Relaxed structures: P63/mmc Hf3Al3C5(0001) on Fm-3m GdSb(100)

12 cells of Hf3Al3C5(0001) on 6 of GdSb(100), with [11-20] along [01-3]; the film is strained by +4.5% and −2.4% in the plane and −0.4% along its normal. The learned potential PET-MAD placed the film on the substrate, for up to three pairs of terminations. DFT then relaxed up to 6 Å on each side of the interface, with the rest of the substrate held and the rest of the film rigid, and the same atoms of each slab alone.

The interface (36 Al, 60 C, 24 Gd, 36 Hf and 24 Sb atoms), relaxed in r2SCAN+rVV10:
180
Lattice="4.4039 8.8078 0 -8.8078 8.8078 0 0 0 38.4" pbc="T T F"
Sb -0.003 0.007 7.216
Sb -4.406 4.411 7.216
Sb -0.002 4.411 7.216
Sb -4.406 8.815 7.216
Sb -0.002 8.815 7.216
Sb -4.406 13.219 7.216
Gd -2.206 2.21 7.459
Gd -6.61 6.614 7.459
Gd -2.206 6.614 7.459
Gd 2.198 6.614 7.459
Gd -6.61 11.018 7.459
Gd -2.206 11.018 7.459
Gd 0.002 0.006 10.367
Sb -2.203 2.208 10.445
Gd -4.402 4.41 10.367
Gd 0.002 4.41 10.367
Sb -6.606 6.612 10.445
Sb -2.203 6.612 10.445
Sb 2.201 6.612 10.445
Gd -4.402 8.814 10.367
Gd 0.002 8.814 10.367
Sb -6.606 11.016 10.445
Sb -2.203 11.016 10.445
Gd -4.402 13.218 10.367
Sb -4.402 4.406 13.426
Sb 0.011 8.796 13.429
Sb -4.405 17.606 13.45
Gd -2.179 2.209 13.503
Sb 0.011 4.391 13.508
Gd -2.177 6.584 13.549
Gd 2.197 6.582 13.536
Sb -4.404 8.783 13.488
Gd -6.607 11.008 13.523
Gd -2.212 10.998 13.497
Sb -4.407 13.19 13.469
Gd -2.212 15.383 13.55
Gd -0.015 8.895 16.39
Gd 0.05 13.151 16.385
Gd -4.337 17.541 16.416
Gd -4.416 8.695 16.485
Gd -4.52 13.2 16.488
Gd 0.088 4.417 16.607
Sb -2.136 2.191 16.675
Sb 2.21 6.654 16.701
Sb -2.25 11.032 16.651
Sb -2.179 6.559 16.75
Sb -6.591 10.95 16.751
Sb -2.217 15.252 16.753
Al 0.536 2.28 19.261
Al -4.637 5.338 19.313
Al -1.41 5.386 19.294
Al 2.01 5.377 19.25
Al -6.453 8.227 19.308
Al -3.101 8.218 19.322
Al 0.179 8.214 19.325
Al 3.448 8.249 19.304
Al -4.996 11.113 19.281
Al -1.684 11.179 19.3
Al 1.623 11.17 19.303
Al -3.429 14.175 19.332
C 0.339 4.317 19.707
C -5.085 13.121 19.869
C -1.069 1.391 20.126
C -2.929 4.324 20.082
C -4.737 7.272 20.094
C -6.571 10.174 20.132
C -3.289 10.185 20.072
C 0.017 10.208 20.073
C -1.795 13.13 20.122
C -3.637 16.08 20.131
C -1.428 7.272 20.166
C 1.877 7.263 20.155
Hf -1.165 3.349 21.537
Hf -6.624 12.123 21.541
Hf -6.289 6.297 21.584
Hf -2.991 6.305 21.588
Hf 0.302 6.352 21.578
Hf -8.118 9.221 21.59
Hf -4.819 9.218 21.588
Hf -1.508 9.226 21.565
Hf 1.801 9.234 21.564
Hf -3.331 12.159 21.56
Hf -0.058 12.186 21.567
Hf -5.202 15.137 21.567
C 0.551 2.391 22.786
C -4.594 5.301 22.829
C -1.285 5.297 22.803
C 2.003 5.29 22.78
C -6.428 8.245 22.833
C -3.134 8.249 22.826
C 0.174 8.24 22.821
C 3.481 8.239 22.828
C -4.974 11.191 22.795
C -1.668 11.186 22.814
C 1.657 11.194 22.806
C -3.505 14.105 22.806
Hf 0.423 4.328 24.146
Hf -1.047 1.397 24.173
Hf -2.879 4.326 24.17
Hf -4.718 7.268 24.182
Hf -1.414 7.271 24.188
Hf 1.889 7.27 24.186
Hf -6.549 10.198 24.181
Hf -3.242 10.2 24.173
Hf 0.057 10.208 24.163
Hf -5.086 13.138 24.156
Hf -1.782 13.134 24.176
Hf -3.617 16.07 24.179
C -1.163 3.349 25.505
C -2.998 6.285 25.505
C 0.305 6.285 25.505
C -8.136 9.221 25.505
C -4.833 9.221 25.505
C -1.53 9.221 25.505
C 1.773 9.221 25.505
C -6.668 12.157 25.505
C -3.365 12.157 25.505
C -0.062 12.157 25.505
C -5.2 15.093 25.505
C -1.897 15.093 25.505
Hf 0.531 2.364 26.79
Hf -4.606 5.3 26.79
Hf -1.304 5.3 26.79
Hf 1.999 5.3 26.79
Hf -6.441 8.235 26.79
Hf -3.138 8.235 26.79
Hf 0.165 8.235 26.79
Hf 3.467 8.235 26.79
Hf -4.973 11.171 26.79
Hf -1.671 11.171 26.79
Hf 1.632 11.171 26.79
Hf -3.505 14.107 26.79
C -1.035 1.395 28.176
C -2.87 4.33 28.176
C 0.433 4.331 28.176
C -4.705 7.266 28.176
C -1.402 7.266 28.176
C 1.901 7.266 28.176
C -6.54 10.202 28.176
C -3.237 10.202 28.176
C 0.066 10.202 28.176
C -5.072 13.138 28.176
C -1.769 13.138 28.176
C -3.604 16.074 28.176
Al -1.161 3.35 29.073
Al -2.996 6.286 29.073
Al 0.307 6.286 29.073
Al -8.134 9.222 29.073
Al -4.831 9.222 29.073
Al -1.528 9.222 29.073
Al 1.775 9.222 29.073
Al -6.666 12.158 29.073
Al -3.363 12.158 29.073
Al -0.06 12.158 29.073
Al -5.198 15.094 29.073
Al -1.895 15.094 29.073
C -1.183 3.341 31.035
C -3.018 6.277 31.035
C 0.285 6.277 31.035
C -8.156 9.213 31.035
C -4.853 9.213 31.035
C -1.55 9.213 31.035
C 1.753 9.213 31.035
C -6.688 12.149 31.035
C -3.385 12.149 31.035
C -0.082 12.149 31.035
C -5.22 15.085 31.035
C -1.917 15.085 31.035
Al -1.011 1.409 31.238
Al -2.846 4.345 31.238
Al 0.457 4.345 31.238
Al -4.681 7.281 31.238
Al -1.378 7.281 31.238
Al 1.925 7.281 31.238
Al -6.516 10.217 31.238
Al -3.213 10.217 31.238
Al 0.09 10.217 31.238
Al -5.048 13.153 31.238
Al -1.745 13.153 31.238
Al -3.58 16.088 31.238

The strained slab of P63/mmc Hf3Al3C5(0001) alone (36 Al, 60 C and 36 Hf atoms), relaxed in r2SCAN+rVV10:
132
Lattice="4.4039 8.8078 0 -8.8078 8.8078 0 0 0 25.6" pbc="T T F"
Al 0.518 2.35 6.864
Al -4.62 5.285 6.864
Al -1.317 5.285 6.864
Al 1.986 5.285 6.863
Al -6.455 8.221 6.864
Al -3.152 8.221 6.864
Al 0.151 8.221 6.864
Al 3.454 8.221 6.864
Al -4.987 11.158 6.864
Al -1.684 11.157 6.864
Al 1.619 11.157 6.864
Al -3.519 14.093 6.864
C -1.097 1.358 7.428
C -2.932 4.294 7.429
C 0.371 4.294 7.431
C -4.767 7.23 7.428
C -1.464 7.23 7.428
C 1.839 7.23 7.429
C -6.602 10.166 7.428
C -3.299 10.166 7.428
C 0.004 10.166 7.428
C -5.134 13.102 7.429
C -1.831 13.102 7.428
C -3.666 16.038 7.429
Hf -1.155 3.34 9.085
Hf -2.99 6.276 9.085
Hf 0.314 6.275 9.085
Hf -8.128 9.211 9.085
Hf -4.825 9.212 9.085
Hf -1.522 9.212 9.085
Hf 1.781 9.211 9.085
Hf -6.66 12.148 9.085
Hf -3.357 12.148 9.085
Hf -0.054 12.148 9.086
Hf -5.192 15.083 9.085
Hf -1.889 15.084 9.085
C 0.53 2.349 10.263
C -4.608 5.285 10.263
C -1.305 5.285 10.263
C 1.998 5.285 10.263
C -6.443 8.221 10.263
C -3.14 8.221 10.263
C 0.163 8.221 10.263
C 3.466 8.221 10.263
C -4.975 11.157 10.263
C -1.672 11.157 10.263
C 1.631 11.157 10.263
C -3.507 14.093 10.263
Hf -1.061 1.369 11.641
Hf -2.897 4.306 11.641
Hf 0.406 4.305 11.641
Hf -4.731 7.241 11.641
Hf -1.429 7.241 11.641
Hf 1.874 7.241 11.641
Hf -6.566 10.177 11.641
Hf -3.264 10.177 11.641
Hf 0.039 10.177 11.641
Hf -5.099 13.113 11.641
Hf -1.796 13.113 11.641
Hf -3.631 16.049 11.641
C -1.18 3.322 12.967
C -3.015 6.258 12.967
C 0.288 6.258 12.967
C -8.153 9.194 12.967
C -4.85 9.194 12.967
C -1.547 9.194 12.967
C 1.756 9.194 12.967
C -6.685 12.13 12.967
C -3.382 12.13 12.967
C -0.079 12.13 12.967
C -5.217 15.066 12.967
C -1.914 15.066 12.967
Hf 0.514 2.337 14.252
Hf -4.623 5.273 14.252
Hf -1.321 5.273 14.252
Hf 1.982 5.273 14.252
Hf -6.458 8.209 14.252
Hf -3.155 8.209 14.252
Hf 0.147 8.209 14.252
Hf 3.45 8.209 14.252
Hf -4.99 11.145 14.252
Hf -1.687 11.145 14.252
Hf 1.615 11.145 14.252
Hf -3.522 14.081 14.252
C -1.052 1.368 15.638
C -2.887 4.304 15.638
C 0.416 4.304 15.638
C -4.722 7.24 15.638
C -1.419 7.24 15.638
C 1.884 7.24 15.638
C -6.557 10.176 15.638
C -3.254 10.176 15.638
C 0.049 10.176 15.638
C -5.089 13.111 15.638
C -1.786 13.111 15.638
C -3.621 16.047 15.638
Al -1.178 3.323 16.535
Al -3.013 6.259 16.535
Al 0.29 6.259 16.535
Al -8.151 9.195 16.535
Al -4.848 9.195 16.535
Al -1.545 9.195 16.535
Al 1.758 9.195 16.535
Al -6.683 12.131 16.535
Al -3.38 12.131 16.535
Al -0.077 12.131 16.535
Al -5.215 15.067 16.535
Al -1.912 15.067 16.535
C -1.2 3.314 18.497
C -3.035 6.25 18.497
C 0.268 6.25 18.497
C -8.173 9.186 18.497
C -4.87 9.186 18.497
C -1.567 9.186 18.497
C 1.736 9.186 18.497
C -6.705 12.122 18.497
C -3.402 12.122 18.497
C -0.099 12.122 18.497
C -5.237 15.058 18.497
C -1.934 15.058 18.497
Al -1.028 1.382 18.7
Al -2.863 4.318 18.7
Al 0.44 4.318 18.7
Al -4.698 7.254 18.7
Al -1.395 7.254 18.7
Al 1.908 7.254 18.7
Al -6.533 10.19 18.7
Al -3.23 10.19 18.7
Al 0.073 10.19 18.7
Al -5.065 13.126 18.7
Al -1.762 13.126 18.7
Al -3.597 16.062 18.7

The interface (36 Al, 60 C, 24 Gd, 36 Hf and 24 Sb atoms), relaxed in r2SCAN+rVV10:
180
Lattice="4.4039 8.8078 0 -8.8078 8.8078 0 0 0 38.4" pbc="T T F"
Sb -0.003 0.007 7.261
Sb -4.406 4.411 7.261
Sb -0.002 4.411 7.261
Sb -4.406 8.815 7.261
Sb -0.002 8.815 7.261
Sb -4.406 13.219 7.261
Gd -2.206 2.21 7.505
Gd -6.61 6.614 7.505
Gd -2.206 6.614 7.505
Gd 2.198 6.614 7.505
Gd -6.61 11.018 7.505
Gd -2.206 11.018 7.505
Gd 0.002 0.006 10.412
Gd -4.402 4.41 10.412
Gd 0.002 4.41 10.412
Gd -4.402 8.814 10.412
Gd 0.002 8.814 10.412
Gd -4.402 13.218 10.412
Sb -2.203 2.208 10.491
Sb -6.606 6.612 10.491
Sb -2.203 6.612 10.491
Sb 2.201 6.612 10.491
Sb -6.606 11.016 10.491
Sb -2.203 11.016 10.491
Gd -2.175 2.226 13.541
Gd -6.608 6.64 13.507
Gd -2.204 11.047 13.534
Gd -6.6 11.052 13.504
Sb -4.408 4.452 13.57
Sb -0.001 4.461 13.588
Gd -2.188 6.647 13.578
Gd 2.219 6.646 13.571
Sb -8.774 8.828 13.618
Sb -4.418 8.824 13.578
Sb 0.006 8.835 13.614
Sb -4.374 13.281 13.617
Sb -6.634 11.187 16.435
Sb -2.165 11.079 16.526
Sb -2.169 2.276 16.554
Sb 2.267 6.673 16.608
Sb -2.25 6.718 16.714
Gd 0.028 13.169 16.712
Gd -4.436 9.122 16.786
Gd 0.014 0.158 16.933
Gd -0.082 4.505 16.964
Gd 0.094 8.819 16.96
Gd -4.347 13.229 17.055
Sb -6.485 6.767 17.294
Al -6.463 10.849 19.132
Al -3.081 10.839 19.198
Al -0.998 2.075 19.265
Al -2.682 5.04 19.324
Al 2.021 7.859 19.339
C -8.124 9.821 19.442
C -4.754 9.799 19.396
Al 0.191 10.87 19.394
C 0.037 12.829 19.387
C -1.028 4.021 19.509
Al -1.366 7.882 19.508
C -1.423 9.822 19.534
C 1.812 9.798 19.533
C -3.375 12.781 19.525
Al -1.703 13.729 19.454
C -6.258 6.882 19.589
C 0.336 6.949 19.584
C -6.596 12.761 19.609
C -2.967 6.894 19.708
Al -4.585 7.879 19.708
C -5.141 15.719 19.669
Al -3.527 16.713 19.735
Al 0.609 5.031 19.812
Al -5.013 13.814 19.872
Al -4.758 9.93 21.444
Al -1.117 3.962 21.513
Al 1.852 9.839 21.509
Al -8.078 9.944 21.467
Al -1.44 9.864 21.507
Al -3.246 12.721 21.525
Al 0.056 12.813 21.471
Al -6.235 6.86 21.59
Al -2.894 6.881 21.624
Al 0.373 7.022 21.562
Al -6.591 12.686 21.581
Al -5.187 15.794 21.619
C -0.961 2.039 22.345
C 0.517 4.986 22.267
C -7.916 7.928 22.28
C -4.639 7.921 22.264
C -3.155 10.827 22.348
C 0.15 10.863 22.326
C -1.666 13.749 22.31
C -4.979 13.767 22.287
C -2.782 4.946 22.377
C -1.324 7.92 22.395
C 1.964 7.931 22.422
C -6.457 10.812 22.368
Hf -2.706 3.002 23.794
Hf 0.589 2.991 23.818
Hf -4.536 5.911 23.827
Hf -1.236 5.932 23.818
Hf 2.049 5.937 23.814
Hf -6.381 8.89 23.781
Hf -3.074 8.884 23.788
Hf 0.232 8.882 23.814
Hf 3.522 8.897 23.813
Hf -4.899 11.793 23.813
Hf -1.589 11.798 23.793
Hf -3.45 14.729 23.814
C -1.095 3.988 25.05
C -6.233 6.924 25.05
C -2.93 6.924 25.05
C 0.373 6.924 25.05
C -8.068 9.86 25.05
C -4.765 9.86 25.05
C -1.462 9.86 25.05
C 1.841 9.86 25.05
C -6.599 12.796 25.05
C -3.297 12.796 25.05
C 0.006 12.796 25.05
C -5.132 15.732 25.05
Hf -0.966 2.032 26.404
Hf -2.801 4.968 26.404
Hf 0.502 4.968 26.404
Hf -4.636 7.903 26.404
Hf -1.333 7.903 26.404
Hf 1.97 7.903 26.404
Hf -6.471 10.839 26.404
Hf -3.168 10.839 26.404
Hf 0.135 10.839 26.404
Hf -5.003 13.775 26.404
Hf -1.7 13.775 26.404
Hf -3.535 16.711 26.404
C -2.678 3.014 27.768
C 0.625 3.014 27.768
C -4.513 5.95 27.768
C -1.21 5.95 27.768
C 2.093 5.95 27.768
C -6.348 8.886 27.768
C -3.045 8.886 27.768
C 0.258 8.886 27.768
C 3.561 8.886 27.768
C -4.88 11.822 27.768
C -1.577 11.822 27.768
C -3.412 14.758 27.768
Hf -1.061 4.005 28.947
Hf -6.199 6.941 28.947
Hf -2.896 6.941 28.947
Hf 0.407 6.941 28.947
Hf -8.034 9.877 28.947
Hf -4.731 9.877 28.947
Hf -1.428 9.877 28.947
Hf 1.875 9.877 28.947
Hf -6.566 12.813 28.947
Hf -3.263 12.813 28.947
Hf 0.04 12.813 28.947
Hf -5.098 15.749 28.947
C -0.997 2.025 30.659
C -2.832 4.961 30.659
C 0.471 4.961 30.659
C -4.667 7.897 30.659
C -1.364 7.897 30.659
C 1.939 7.897 30.659
C -6.502 10.833 30.659
C -3.199 10.833 30.659
C 0.104 10.833 30.659
C -5.034 13.768 30.659
C -1.731 13.768 30.659
C -3.566 16.704 30.659
Al -2.679 3.018 31.137
Al 0.623 3.018 31.137
Al -4.514 5.954 31.137
Al -1.212 5.954 31.137
Al 2.091 5.954 31.137
Al -6.349 8.89 31.137
Al -3.046 8.89 31.137
Al 0.256 8.89 31.137
Al 3.559 8.89 31.137
Al -4.881 11.826 31.137
Al -1.578 11.826 31.137
Al -3.413 14.761 31.137

The strained slab of P63/mmc Hf3Al3C5(0001) alone (36 Al, 60 C and 36 Hf atoms), relaxed in r2SCAN+rVV10:
132
Lattice="4.4039 8.8078 0 -8.8078 8.8078 0 0 0 25.6" pbc="T T F"
Al -0.92 2.091 6.892
Al -2.755 5.026 6.892
Al 0.548 5.027 6.892
Al -7.893 7.962 6.892
Al -4.589 7.963 6.892
Al -1.287 7.963 6.892
Al 2.015 7.962 6.892
Al -6.425 10.898 6.892
Al -3.122 10.898 6.892
Al 0.181 10.898 6.892
Al -4.957 13.835 6.892
Al -1.654 13.834 6.892
C -1.098 4.016 7.089
C -6.236 6.952 7.089
C -2.933 6.952 7.089
C 0.369 6.952 7.089
C -8.071 9.888 7.089
C -4.768 9.888 7.089
C -1.465 9.888 7.089
C 1.838 9.888 7.089
C -6.603 12.824 7.089
C -3.301 12.824 7.089
C 0.003 12.824 7.089
C -5.136 15.76 7.089
Al -1.068 4.03 9.056
Al -6.206 6.966 9.056
Al -2.903 6.966 9.056
Al 0.4 6.966 9.055
Al -8.041 9.902 9.056
Al -4.738 9.902 9.056
Al -1.435 9.902 9.056
Al 1.867 9.902 9.056
Al -6.573 12.838 9.056
Al -3.27 12.838 9.056
Al 0.032 12.838 9.056
Al -5.105 15.774 9.056
C -0.947 2.072 9.942
C -2.782 5.008 9.942
C 0.521 5.008 9.942
C -7.92 7.944 9.942
C -4.617 7.944 9.942
C -1.314 7.944 9.942
C 1.989 7.944 9.942
C -6.452 10.88 9.942
C -3.149 10.88 9.942
C 0.154 10.88 9.942
C -4.984 13.816 9.942
C -1.681 13.816 9.942
Hf -2.69 3.045 11.342
Hf 0.613 3.045 11.342
Hf -4.525 5.981 11.342
Hf -1.222 5.981 11.342
Hf 2.081 5.981 11.342
Hf -6.36 8.917 11.342
Hf -3.057 8.917 11.342
Hf 0.246 8.917 11.342
Hf 3.549 8.917 11.342
Hf -4.892 11.853 11.342
Hf -1.589 11.853 11.342
Hf -3.424 14.789 11.342
C -1.079 4.031 12.621
C -6.217 6.967 12.621
C -2.914 6.967 12.621
C 0.389 6.967 12.621
C -8.052 9.903 12.621
C -4.749 9.903 12.621
C -1.446 9.903 12.621
C 1.857 9.903 12.621
C -6.584 12.839 12.621
C -3.281 12.839 12.621
C 0.022 12.839 12.621
C -5.116 15.775 12.621
Hf -0.95 2.074 13.975
Hf -2.785 5.01 13.975
Hf 0.518 5.01 13.975
Hf -7.923 7.946 13.975
Hf -4.62 7.946 13.975
Hf -1.317 7.946 13.975
Hf 1.985 7.946 13.975
Hf -6.455 10.882 13.975
Hf -3.152 10.882 13.975
Hf 0.151 10.882 13.975
Hf -4.987 13.818 13.975
Hf -1.684 13.818 13.975
C -2.662 3.057 15.34
C 0.641 3.057 15.34
C -4.497 5.993 15.34
C -1.194 5.993 15.34
C 2.109 5.993 15.34
C -6.332 8.929 15.34
C -3.029 8.929 15.34
C 0.274 8.929 15.34
C 3.577 8.929 15.34
C -4.864 11.864 15.34
C -1.561 11.864 15.34
C -3.396 14.8 15.34
Hf -1.045 4.048 16.518
Hf -6.183 6.984 16.518
Hf -2.88 6.984 16.518
Hf 0.423 6.984 16.518
Hf -8.018 9.92 16.518
Hf -4.715 9.92 16.518
Hf -1.412 9.92 16.518
Hf 1.891 9.92 16.518
Hf -6.55 12.856 16.518
Hf -3.247 12.856 16.518
Hf 0.056 12.856 16.518
Hf -5.082 15.792 16.518
C -0.981 2.067 18.23
C -2.816 5.003 18.23
C 0.487 5.003 18.23
C -4.651 7.939 18.23
C -1.348 7.939 18.23
C 1.955 7.939 18.23
C -6.486 10.875 18.23
C -3.183 10.875 18.23
C 0.12 10.875 18.23
C -5.018 13.811 18.23
C -1.715 13.811 18.23
C -3.55 16.747 18.23
Al -2.664 3.061 18.708
Al 0.639 3.061 18.708
Al -4.498 5.997 18.708
Al -1.196 5.997 18.708
Al 2.107 5.996 18.708
Al -6.333 8.932 18.708
Al -3.031 8.932 18.708
Al 0.272 8.932 18.708
Al 3.575 8.932 18.708
Al -4.865 11.868 18.708
Al -1.563 11.868 18.708
Al -3.398 14.804 18.708
